Relaxed crystal structures

Na2NiGaF7 (Imma), relaxed in r2SCAN+U:
{"group": "Imma", "cell": {"a": 7.13, "b": 10.194, "c": 7.409}, "sites": [["Na", "4a", 0, 0, 0], ["Na", "4c", 0.25, 0.25, 0.25], ["Ni", "4d", 0.25, 0.25, 0.75], ["Ga", "4b", 0, 0, 0.5], ["F", "4e", 0, 0.25, 0.8611], ["F", "8h", 0, 0.0881, 0.2721], ["F", "16j", 0.196, 0.115, 0.563]]}

Na2NiFeF7 (Imma), relaxed in r2SCAN+U:
{"group": "Imma", "cell": {"a": 7.2, "b": 10.287, "c": 7.439}, "sites": [["Na", "4a", 0, 0, 0], ["Na", "4c", 0.25, 0.25, 0.25], ["Ni", "4d", 0.25, 0.25, 0.75], ["Fe", "4b", 0, 0, 0.5], ["F", "4e", 0, 0.25, 0.8536], ["F", "8h", 0, 0.0918, 0.2688], ["F", "16j", 0.1998, 0.1161, 0.5638]]}

Na2NiCrF7 (Imma), relaxed in r2SCAN+U:
{"group": "Imma", "cell": {"a": 7.164, "b": 10.225, "c": 7.402}, "sites": [["Na", "4a", 0, 0, 0], ["Na", "4c", 0.25, 0.25, 0.25], ["Ni", "4d", 0.25, 0.25, 0.75], ["Cr", "4b", 0, 0, 0.5], ["F", "4e", 0, 0.25, 0.8575], ["F", "8h", 0, 0.09, 0.2709], ["F", "16j", 0.1987, 0.1156, 0.5622]]}

LiNiFe2F7 (P-1), relaxed in r2SCAN+U:
{"group": "P-1", "cell": {"a": 5.744, "b": 7.236, "c": 7.201, "alpha": 63.08, "beta": 102.92, "gamma": 108.39}, "sites": [["Fe", "2i", 0.2267, 0.0893, 0.1312], ["Ni", "2i", 0.2235, 0.5812, 0.1435], ["Fe", "2i", 0.6876, 0.2495, 0.4138], ["Li", "2i", 0.7029, 0.7487, 0.3793], ["F", "2i", 0.1066, 0.8426, 0.0294], ["F", "2i", 0.577, 0.7381, 0.1141], ["F", "2i", 0.8613, 0.4129, 0.1528], ["F", "2i", 0.3408, 0.3145, 0.2625], ["F", "2i", 0.536, 0.9758, 0.3372], ["F", "2i", 0.0367, 0.8802, 0.3805], ["F", "2i", 0.2778, 0.5533, 0.4416]]}

LiNiMn2F7 (P-1), relaxed in r2SCAN+U:
{"group": "P-1", "cell": {"a": 5.78, "b": 7.289, "c": 7.337, "alpha": 63.33, "beta": 103.93, "gamma": 107.71}, "sites": [["Mn", "2i", 0.2356, 0.097, 0.1232], ["Ni", "2i", 0.222, 0.5768, 0.1466], ["Mn", "2i", 0.7023, 0.2577, 0.4158], ["Li", "2i", 0.7073, 0.7587, 0.3779], ["F", "2i", 0.1079, 0.8404, 0.0342], ["F", "2i", 0.57, 0.73, 0.1276], ["F", "2i", 0.8615, 0.4203, 0.1443], ["F", "2i", 0.3466, 0.3134, 0.2624], ["F", "2i", 0.5345, 0.9745, 0.3389], ["F", "2i", 0.0354, 0.8867, 0.377], ["F", "2i", 0.2604, 0.5372, 0.442]]}

LiNiMn2F7 (P-1), relaxed in HSE06:
{"group": "P-1", "cell": {"a": 5.819, "b": 7.315, "c": 7.376, "alpha": 63.17, "beta": 104.31, "gamma": 107.75}, "sites": [["Mn", "2i", 0.2378, 0.0931, 0.1242], ["Ni", "2i", 0.2215, 0.5766, 0.1458], ["Mn", "2i", 0.7008, 0.261, 0.4151], ["Li", "2i", 0.7118, 0.7637, 0.371], ["F", "2i", 0.0997, 0.836, 0.0383], ["F", "2i", 0.5654, 0.7372, 0.1223], ["F", "2i", 0.8662, 0.4138, 0.1489], ["F", "2i", 0.3542, 0.3194, 0.2502], ["F", "2i", 0.5335, 0.97, 0.3428], ["F", "2i", 0.0399, 0.8858, 0.3771], ["F", "2i", 0.2602, 0.5347, 0.4422]]}

LiNiMn2F7 (P-1), relaxed in r2SCAN+U:
{"group": "P-1", "cell": {"a": 5.897, "b": 7.305, "c": 7.034, "alpha": 65.03, "beta": 102.94, "gamma": 108.64}, "sites": [["Ni", "2i", 0.2238, 0.0772, 0.1461], ["Mn", "2i", 0.2268, 0.5958, 0.1214], ["Li", "2i", 0.6968, 0.2416, 0.4006], ["Mn", "2i", 0.6999, 0.7579, 0.4051], ["F", "2i", 0.0993, 0.865, 0.0088], ["F", "2i", 0.5989, 0.7364, 0.1072], ["F", "2i", 0.8702, 0.4208, 0.1728], ["F", "2i", 0.3278, 0.2975, 0.2722], ["F", "2i", 0.5292, 0.9993, 0.3097], ["F", "2i", 0.0616, 0.8787, 0.4015], ["F", "2i", 0.3084, 0.5747, 0.4425]]}

LiNiMn2F7 (Imma), relaxed in r2SCAN+U:
{"group": "Imma", "cell": {"a": 7.196, "b": 10.041, "c": 6.902}, "sites": [["Mn", "4a", 0, 0, 0], ["Mn", "4c", 0.25, 0.25, 0.25], ["Ni", "4d", 0.25, 0.25, 0.75], ["Li", "4b", 0, 0, 0.5], ["F", "4e", 0, 0.25, 0.8374], ["F", "8h", 0, 0.1163, 0.2411], ["F", "16j", 0.2278, 0.12, 0.5306]]}

Ag2NiFeF7 (Imma), relaxed in r2SCAN+U:
{"group": "Imma", "cell": {"a": 7.327, "b": 10.33, "c": 7.685}, "sites": [["Ag", "4a", 0, 0, 0], ["Ag", "4c", 0.25, 0.25, 0.25], ["Ni", "4d", 0.25, 0.25, 0.75], ["Fe", "4b", 0, 0, 0.5], ["F", "4e", 0, 0.25, 0.8482], ["F", "8h", 0, 0.0937, 0.2782], ["F", "16j", 0.1927, 0.1154, 0.5719]]}

LiNiMn2F7 (P-1), relaxed in r2SCAN+U:
{"group": "P-1", "cell": {"a": 6.142, "b": 7.246, "c": 6.915, "alpha": 61.03, "beta": 101.08, "gamma": 108.81}, "sites": [["Li", "2i", 0.2152, 0.1138, 0.1341], ["Mn", "2i", 0.2223, 0.6059, 0.1314], ["Ni", "2i", 0.6491, 0.2449, 0.4067], ["Mn", "2i", 0.7534, 0.8122, 0.345], ["F", "2i", 0.1081, 0.8875, -0.0384], ["F", "2i", 0.5766, 0.7339, 0.1005], ["F", "2i", 0.8513, 0.4442, 0.1543], ["F", "2i", 0.3317, 0.2996, 0.2983], ["F", "2i", 0.5314, 0.9948, 0.3198], ["F", "2i", 0.0945, 0.8757, 0.4194], ["F", "2i", 0.2727, 0.5415, 0.4699]]}
